Relaxed point defects in NbV2C2 (R-3m)

Each is one defect in a periodic cell, named by the atoms that it adds and removes. Nearby atoms may have rearranged, and its site needn't be the most stable one. Unless it was free, the lattice is the bulk crystal's, which may come from another functional.

One interstitial As atom (AsC26Nb13V26), relaxed in r2SCAN with the lattice free:
66
Lattice="-4.5632 -4.391 7.0884 -6.0843 1.7564 -7.0884 1.5211 -6.1473 -7.0884" pbc="T T T"
Nb -4.554 -4.395 -14.137
C -6.08 -5.265 -10.494
V -4.266 -4.208 -9.591
As -6.08 -5.265 -8.583
C -3.001 -5.254 -8.439
C -4.544 -2.597 -8.426
Nb -1.512 -6.136 -7.049
Nb -3.035 -3.5 -7.018
Nb -4.554 -0.868 -7.026
Nb -7.672 -6.189 -6.947
Nb -4.484 -6.183 -6.947
Nb -6.083 -3.425 -6.947
C 0.004 -7.022 -5.764
C -9.135 -7.036 -5.612
C -6.06 -7.023 -5.627
C -3.019 -7.026 -5.612
C -7.612 -4.404 -5.627
C -4.568 -4.369 -5.627
C -1.523 -4.384 -5.629
C -6.085 -1.734 -5.612
C -3.04 -1.748 -5.614
C -4.553 0.886 -5.629
V -7.584 -7.911 -4.616
V -4.563 -7.909 -4.601
V -1.477 -7.881 -4.645
V -9.128 -5.258 -4.601
V -6.08 -5.265 -4.616
V 0.001 -5.31 -4.645
V -3.036 -5.245 -4.616
V -7.619 -2.64 -4.616
V -4.549 -2.63 -4.601
V -1.508 -2.634 -4.617
V -6.117 0.028 -4.645
V -3.045 -0.003 -4.617
V -1.818 -5.98 -2.503
V -7.592 -1.218 -2.503
V -1.517 -0.874 -2.359
V -6.04 -8.757 -2.347
V -3.054 -8.796 -2.341
V -7.574 -6.109 -2.341
V -4.602 -6.138 -2.341
V -9.124 -3.554 -2.347
V -6.064 -3.549 -2.341
V -3.076 -3.485 -2.347
V -0.003 -3.487 -2.341
V -4.536 -0.879 -2.341
C -1.545 -4.361 -1.351
C -9.13 -1.791 -1.351
C -4.546 -9.658 -1.342
C -6.076 -7.017 -1.32
C -3.075 -7.026 -1.337
C -7.599 -4.393 -1.32
C -4.565 -4.387 -1.32
C -6.058 -1.783 -1.337
C -0.003 -1.763 -1.342
C -3.043 -1.741 -1.342
Nb -1.526 -2.631 0.04
Nb -4.567 -7.899 0.062
Nb -6.08 -5.265 0.081
Nb -3.047 -5.268 0.071
Nb -7.594 -2.638 0.071
Nb -4.556 -2.638 0.062
C -4.562 -6.148 1.474
C -6.075 -3.509 1.474
C -3.037 -3.516 1.459
V -4.561 -4.378 2.471
